Relaxed structures: I4/mmm In(101) on P-6m2 MoP(10-11)

6 cells of In(101) on 4 of MoP(10-11), with [010] along [1-210]; the film is strained by −2.0% and −2.4% in the plane and +3.7% along its normal. The learned potential PET-MAD placed the film on the substrate, for up to three pairs of terminations. DFT then relaxed up to 6 Å on each side of the interface, with the rest of the substrate held and the rest of the film rigid, and the same atoms of each slab alone.

The interface (In30Mo24P24), relaxed in r2SCAN+rVV10:
78
Lattice="3.2292 0 0 0 16.9389 0 0 0 38.4" pbc="T T F"
P 3.227 1.174 7.081
P 1.612 5.409 7.081
P 3.227 9.643 7.081
P 1.612 13.878 7.081
Mo 3.227 3.618 7.591
Mo 1.613 7.853 7.591
Mo 3.227 12.088 7.591
Mo 1.613 16.322 7.591
P 1.612 2.971 9.222
P 3.226 7.205 9.222
P 1.612 11.44 9.222
P 3.226 15.675 9.222
Mo 3.227 1.138 9.582
Mo 1.613 5.373 9.582
Mo 3.227 9.608 9.582
Mo 1.613 13.843 9.582
P 1.612 0.536 11.314
P 3.227 4.77 11.314
P 1.612 9.005 11.314
P 3.227 13.24 11.314
Mo 1.614 2.959 11.672
Mo 3.228 7.194 11.672
Mo 1.614 11.428 11.672
Mo 3.228 15.663 11.672
P 3.227 2.381 13.418
P 1.614 6.608 13.429
P 0 10.85 13.419
P 1.613 15.077 13.429
Mo 1.611 0.561 13.753
Mo 3.228 4.799 13.763
Mo 1.615 9.031 13.753
Mo 3.228 13.268 13.763
P 1.613 4.227 15.513
P 0.002 8.452 15.48
P 1.614 12.696 15.514
P 3.224 16.921 15.479
Mo 3.226 2.403 15.852
Mo 1.617 6.636 15.883
Mo 0.001 10.872 15.854
Mo 1.609 15.105 15.882
P 1.606 1.728 17.609
P 1.621 10.198 17.611
P 0.004 5.982 17.682
P 3.221 14.451 17.683
Mo 1.615 4.136 17.909
Mo 0.012 8.405 17.863
Mo 1.611 12.606 17.909
Mo 3.215 16.875 17.861
In 3.197 2.203 19.869
In 0.033 10.669 19.875
In 1.652 7.804 20.18
In 1.578 16.272 20.175
In 0.007 5.098 20.324
In 0.014 13.565 20.327
In 2.818 2.114 22.895
In 0.48 10.609 22.901
In 1.889 7.844 23.124
In 1.34 16.308 23.115
In 0.43 5.022 23.25
In 2.717 13.481 23.241
In 2.368 0.498 25.892
In 0.753 3.321 25.892
In 2.368 6.144 25.892
In 0.753 8.967 25.892
In 2.368 11.79 25.892
In 0.753 14.614 25.892
In 0.757 1.466 28.644
In 2.371 4.289 28.644
In 0.757 7.112 28.644
In 2.371 9.935 28.644
In 0.757 12.758 28.644
In 2.371 15.581 28.644
In 2.376 2.423 31.412
In 0.761 5.246 31.412
In 2.376 8.069 31.412
In 0.761 10.892 31.412
In 2.376 13.715 31.412
In 0.761 16.538 31.412

The strained slab of I4/mmm In(101) alone (In30), relaxed in r2SCAN+rVV10:
30
Lattice="3.2292 0 0 0 16.9389 0 0 0 25.6" pbc="T T F"
In 0.802 1.266 7.154
In 2.408 4.089 7.157
In 0.807 6.913 7.158
In 2.414 9.737 7.157
In 0.802 12.56 7.152
In 2.422 15.382 7.151
In 2.388 2.319 9.975
In 0.771 5.144 9.976
In 2.389 7.968 9.976
In 0.774 10.793 9.974
In 2.395 13.615 9.972
In 0.777 16.436 9.972
In 2.362 0.397 12.792
In 0.748 3.22 12.792
In 2.362 6.043 12.792
In 0.748 8.866 12.792
In 2.362 11.689 12.792
In 0.748 14.513 12.792
In 0.751 1.365 15.543
In 2.366 4.188 15.543
In 0.751 7.011 15.543
In 2.366 9.834 15.543
In 0.751 12.657 15.543
In 2.366 15.48 15.543
In 2.37 2.322 18.312
In 0.756 5.145 18.312
In 2.37 7.968 18.312
In 0.756 10.791 18.312
In 2.37 13.614 18.312
In 0.756 16.438 18.312
